Relaxed structures: Fm-3m Cu(100) on Pna21 ZnGeN2(010)

9 cells of Cu(100) on 2 of ZnGeN2(010), with [01-1] along [101]; the film is strained by +1.6% and −3.2% in the plane and +1.4% along its normal. The learned potential PET-MAD placed the film on the substrate, for up to three pairs of terminations. DFT then relaxed up to 6 Å on each side of the interface, with the rest of the substrate held and the rest of the film rigid, and the same atoms of each slab alone.

The interface (Cu63Ge24N48Zn24), relaxed in r2SCAN+rVV10:
159
Lattice="5.1819 5.4392 0 -5.1819 5.4392 0 0 0 44.8" pbc="T T F"
N 0.705 3.039 7.209
N 0.705 8.478 7.209
Zn -0.115 4.74 7.528
N -2.021 4.91 7.462
N 3.161 4.91 7.462
Zn -0.115 10.179 7.528
Ge -2.808 3.295 7.618
Ge 2.374 3.295 7.618
N -2.013 2.18 8.834
N -2.013 7.619 8.834
Zn -0.003 2.222 8.889
Ge -2.602 5.865 8.939
Ge 2.58 5.865 8.939
Zn -0.003 7.662 8.889
N -4.459 5.786 9.044
N 0.723 5.786 9.044
N -1.867 5.092 10.467
N 3.314 5.092 10.467
Zn -2.597 3.19 10.596
N 0.551 3.241 10.648
Zn 2.585 3.19 10.596
Ge -0.005 5.018 10.575
N 0.551 8.68 10.648
Ge -0.005 10.457 10.575
N -4.621 5.97 12.066
N 0.561 5.97 12.066
Ge 0 2.301 12.163
Zn -2.587 5.892 12.17
Zn 2.595 5.892 12.17
Ge 0 7.741 12.163
N -1.86 2.36 12.258
N -1.86 7.799 12.258
N 0.731 3.08 13.676
N 0.731 8.519 13.676
Ge -2.591 3.138 13.771
Ge 2.591 3.138 13.771
Zn 0.004 4.986 13.764
Zn 0.004 10.426 13.764
N -2.03 4.909 13.868
N 3.152 4.909 13.868
N -2.03 2.189 15.276
N -2.03 7.629 15.276
Zn 0.004 2.267 15.38
Ge -2.591 5.858 15.373
Ge 2.591 5.858 15.373
Zn 0.004 7.706 15.38
N -4.451 5.799 15.468
N 0.73 5.799 15.468
N -1.86 5.079 16.886
N 3.321 5.079 16.886
Zn -2.587 3.172 16.974
Zn 2.595 3.172 16.974
Ge 0 5.021 16.981
Ge 0 10.46 16.981
N 0.561 3.25 17.078
N 0.561 8.689 17.078
N -4.621 5.97 18.486
N 0.561 5.97 18.486
Ge 0 2.301 18.583
Zn -2.587 5.892 18.59
Zn 2.595 5.892 18.59
Ge 0 7.741 18.583
N -1.86 2.36 18.678
N -1.86 7.799 18.678
N 0.731 3.08 20.096
N 0.731 8.519 20.096
Ge -2.592 3.131 20.195
Ge 2.59 3.135 20.19
Zn 0.002 4.98 20.174
Zn 0.003 10.42 20.175
N -2.028 4.9 20.281
N 3.153 4.905 20.276
N -2.034 2.189 21.705
N -2.03 7.621 21.692
Zn -0.005 2.262 21.786
Ge -2.59 5.851 21.774
Ge 2.582 5.858 21.769
Zn 0.002 7.691 21.792
N -4.448 5.808 21.87
N 0.725 5.791 21.868
N 3.332 5.036 23.251
N -1.863 5.079 23.301
Zn 2.602 3.147 23.415
Ge 0 5.029 23.397
Ge 0.004 10.448 23.369
Zn -2.589 3.181 23.451
N 0.568 3.257 23.485
N 0.581 8.699 23.461
N 0.612 5.998 24.84
Ge -0.056 2.295 24.948
Zn 2.61 5.815 24.906
N -4.662 5.946 24.899
Zn -2.638 6.029 24.884
Ge 0.065 7.807 25.022
N -1.881 2.316 25.096
N -1.819 7.825 25.124
Cu 2.66 3.567 26.591
Cu 0.803 5.265 26.729
Cu 4.519 5.284 26.707
Cu -0.864 3.46 26.912
Cu 2.61 7.154 26.897
Cu 1.032 1.673 27.039
Cu -1.125 6.923 27.015
Cu 0.793 8.774 27.047
Cu -2.695 5.087 27.162
Cu 2.64 5.26 28.513
Cu 0.943 3.483 28.621
Cu -0.833 1.612 28.698
Cu -0.85 5.176 28.73
Cu 0.826 6.973 28.691
Cu -0.98 8.834 28.688
Cu -2.607 3.336 28.8
Cu -4.424 5.188 28.784
Cu -2.63 6.994 28.86
Cu 0.822 1.582 30.536
Cu -0.837 3.398 30.504
Cu 2.557 3.402 30.52
Cu -2.615 5.163 30.543
Cu 0.888 5.201 30.495
Cu 4.248 5.197 30.516
Cu -0.868 6.994 30.52
Cu 2.578 6.994 30.496
Cu 0.804 8.805 30.5
Cu -0.886 1.566 32.319
Cu -2.613 3.379 32.319
Cu 0.841 3.379 32.319
Cu -4.341 5.192 32.319
Cu -0.886 5.192 32.319
Cu 2.569 5.192 32.319
Cu -2.613 7.005 32.319
Cu 0.841 7.005 32.319
Cu -0.886 8.819 32.319
Cu 0.84 1.567 34.099
Cu -0.887 3.381 34.099
Cu 2.568 3.381 34.099
Cu -2.614 5.194 34.099
Cu 0.84 5.194 34.099
Cu 4.295 5.194 34.099
Cu -0.887 7.007 34.099
Cu 2.568 7.007 34.099
Cu 0.84 8.82 34.099
Cu -0.888 1.564 35.899
Cu -2.616 3.377 35.899
Cu 0.839 3.377 35.899
Cu -4.343 5.19 35.899
Cu -0.888 5.19 35.899
Cu 2.566 5.19 35.899
Cu -2.616 7.003 35.899
Cu 0.839 7.003 35.899
Cu -0.888 8.816 35.899
Cu 0.838 1.563 37.641
Cu -0.889 3.377 37.641
Cu 2.566 3.376 37.641
Cu -2.616 5.19 37.641
Cu 0.838 5.19 37.641
Cu 4.293 5.19 37.641
Cu -0.889 7.003 37.641
Cu 2.566 7.003 37.641
Cu 0.839 8.816 37.641

The strained slab of Fm-3m Cu(100) alone (Cu63), relaxed in r2SCAN+rVV10:
63
Lattice="5.1819 5.4392 0 -5.1819 5.4392 0 0 0 24" pbc="T T F"
Cu 0.846 1.554 6.622
Cu -0.881 3.368 6.622
Cu 2.572 3.369 6.622
Cu -2.61 5.18 6.622
Cu 0.846 5.182 6.622
Cu 4.301 5.181 6.622
Cu -0.883 6.994 6.622
Cu 2.574 6.994 6.622
Cu 0.845 8.806 6.622
Cu -0.881 1.555 8.377
Cu -2.609 3.368 8.377
Cu 0.846 3.369 8.377
Cu -4.336 5.181 8.377
Cu -0.882 5.181 8.377
Cu 2.573 5.182 8.377
Cu -2.609 6.994 8.377
Cu 0.845 6.994 8.376
Cu -0.882 8.807 8.377
Cu 0.846 1.555 10.183
Cu -0.881 3.368 10.183
Cu 2.573 3.368 10.183
Cu -2.609 5.181 10.183
Cu 0.846 5.181 10.183
Cu 4.301 5.181 10.183
Cu -0.882 6.994 10.183
Cu 2.573 6.994 10.183
Cu 0.846 8.807 10.183
Cu -0.881 1.555 12.001
Cu -2.609 3.368 12.001
Cu 0.846 3.368 12.001
Cu -4.336 5.181 12.001
Cu -0.881 5.181 12.001
Cu 2.573 5.181 12.001
Cu -2.609 6.995 12.001
Cu 0.846 6.995 12.001
Cu -0.881 8.808 12.001
Cu 0.845 1.556 13.781
Cu -0.882 3.37 13.781
Cu 2.572 3.37 13.781
Cu -2.61 5.183 13.781
Cu 0.845 5.183 13.781
Cu 4.3 5.183 13.781
Cu -0.882 6.996 13.781
Cu 2.572 6.996 13.781
Cu 0.845 8.809 13.781
Cu -0.884 1.553 15.58
Cu -2.611 3.366 15.58
Cu 0.844 3.366 15.58
Cu -4.338 5.179 15.58
Cu -0.884 5.179 15.58
Cu 2.571 5.179 15.58
Cu -2.611 6.992 15.58
Cu 0.844 6.992 15.58
Cu -0.884 8.805 15.58
Cu 0.843 1.552 17.323
Cu -0.884 3.366 17.323
Cu 2.571 3.366 17.323
Cu -2.611 5.179 17.323
Cu 0.843 5.179 17.323
Cu 4.298 5.179 17.323
Cu -0.884 6.992 17.323
Cu 2.571 6.992 17.323
Cu 0.843 8.805 17.323

The interface (Cu63Ge24N48Zn24), relaxed in r2SCAN+rVV10:
159
Lattice="5.1819 5.4392 0 -5.1819 5.4392 0 0 0 44.8" pbc="T T F"
N -2.019 2.27 7.197
N -2.019 7.709 7.197
Zn -0.15 2.155 7.503
N -4.432 5.844 7.479
N 0.75 5.844 7.479
Zn -0.15 7.594 7.503
Ge -2.684 6.152 7.643
Ge 2.498 6.152 7.643
Zn -2.603 3.211 8.893
Zn 2.579 3.211 8.893
Ge 0.012 5.018 8.948
N -1.85 5.062 8.85
N 3.332 5.062 8.85
Ge 0.012 10.457 8.948
N 0.553 3.254 9.053
N 0.553 8.693 9.053
N -4.629 5.97 10.473
N 0.553 5.97 10.473
Ge -0.008 2.307 10.572
Zn -2.593 5.901 10.612
Zn 2.589 5.901 10.612
Ge -0.008 7.746 10.572
N -1.869 2.367 10.65
N -1.868 7.806 10.65
N 0.731 3.08 12.076
N 0.731 8.519 12.076
Ge -2.591 3.138 12.171
Ge 2.591 3.138 12.171
Zn 0.004 4.986 12.164
Zn 0.004 10.426 12.164
N -2.03 4.909 12.268
N 3.152 4.909 12.268
N -2.03 2.189 13.676
N -2.03 7.629 13.676
Zn 0.004 2.267 13.78
Ge -2.591 5.858 13.773
Ge 2.591 5.858 13.773
Zn 0.004 7.706 13.78
N -4.451 5.799 13.868
N 0.73 5.799 13.868
N -1.86 5.079 15.286
N 3.321 5.079 15.286
Zn -2.587 3.172 15.374
Zn 2.595 3.172 15.374
Ge 0 5.021 15.381
Ge 0 10.46 15.381
N 0.561 3.25 15.478
N 0.561 8.689 15.478
N -4.621 5.97 16.886
N 0.561 5.97 16.886
Ge 0 2.301 16.983
Zn -2.587 5.892 16.99
Zn 2.595 5.892 16.99
Ge 0 7.741 16.983
N -1.86 2.36 17.078
N -1.86 7.799 17.078
N 0.731 3.08 18.496
N 0.731 8.519 18.496
Ge -2.591 3.138 18.591
Ge 2.591 3.138 18.591
Zn 0.004 4.986 18.584
Zn 0.004 10.426 18.584
N -2.03 4.909 18.688
N 3.152 4.909 18.688
N -2.03 2.189 20.096
N -2.03 7.629 20.096
Zn -0.001 2.266 20.19
Ge -2.592 5.859 20.19
Ge 2.59 5.859 20.191
Zn 0.001 7.706 20.188
N -4.451 5.808 20.286
N 0.73 5.802 20.275
N -1.865 5.081 21.701
N 3.319 5.075 21.704
Zn -2.592 3.182 21.792
Zn 2.583 3.176 21.784
Ge -0.007 5.014 21.774
Ge -0.005 10.471 21.791
N 0.554 3.245 21.884
N 0.559 8.706 21.873
N 0.588 5.998 23.241
N -4.625 5.978 23.314
Ge -0.014 2.31 23.404
Zn -2.601 5.888 23.435
Zn 2.606 5.889 23.428
Ge 0.004 7.752 23.369
N -1.861 2.328 23.475
N -1.857 7.784 23.479
N 0.718 3.198 24.846
Zn -0.024 5.103 24.879
N 0.756 8.495 24.878
Zn -0.034 10.376 24.933
Ge -2.525 3.124 25.018
Ge 2.564 3.158 24.959
N -2.021 4.914 25.053
N 3.112 4.923 25.153
Cu 0.276 7.546 26.649
Cu 1.97 5.699 26.663
Cu -1.509 5.735 26.78
Cu 0.219 3.696 26.854
Cu -1.656 2.146 27.031
Cu 3.775 3.974 26.98
Cu -3.155 7.492 27.031
Cu -3.361 4.117 27.103
Cu 0.166 0.47 27.183
Cu 0.267 5.716 28.516
Cu 1.946 3.935 28.697
Cu -1.5 3.987 28.722
Cu -1.377 7.557 28.651
Cu 1.811 7.604 28.705
Cu 0.187 2.191 28.814
Cu -3.187 5.816 28.816
Cu 3.542 5.798 28.777
Cu 0.17 9.459 28.815
Cu -1.578 2.169 30.519
Cu 1.977 2.16 30.524
Cu -3.244 3.99 30.528
Cu 0.214 3.977 30.529
Cu 3.632 3.974 30.528
Cu -1.45 5.796 30.505
Cu 1.865 5.791 30.519
Cu 0.186 0.377 30.552
Cu 0.198 7.613 30.553
Cu 0.199 2.17 32.334
Cu -1.528 3.983 32.334
Cu 1.927 3.983 32.334
Cu -3.255 5.796 32.334
Cu 0.2 5.796 32.334
Cu 3.654 5.796 32.334
Cu -1.528 7.61 32.334
Cu 1.927 7.61 32.334
Cu 0.199 9.423 32.334
Cu 0.199 0.358 34.114
Cu -1.529 2.171 34.114
Cu 1.926 2.171 34.114
Cu -3.256 3.985 34.114
Cu 0.198 3.985 34.114
Cu 3.653 3.985 34.114
Cu -1.529 5.798 34.114
Cu 1.926 5.798 34.114
Cu 0.198 7.611 34.114
Cu 0.197 2.168 35.913
Cu -1.53 3.981 35.913
Cu 1.924 3.981 35.913
Cu -3.257 5.794 35.913
Cu 0.197 5.794 35.913
Cu 3.652 5.794 35.913
Cu -1.53 7.607 35.913
Cu 1.924 7.607 35.913
Cu 0.197 9.42 35.913
Cu 0.197 0.354 37.656
Cu -1.531 2.168 37.656
Cu 1.924 2.168 37.656
Cu -3.258 3.981 37.656
Cu 0.197 3.981 37.656
Cu 3.651 3.981 37.656
Cu -1.531 5.794 37.656
Cu 1.924 5.794 37.656
Cu 0.197 7.607 37.656
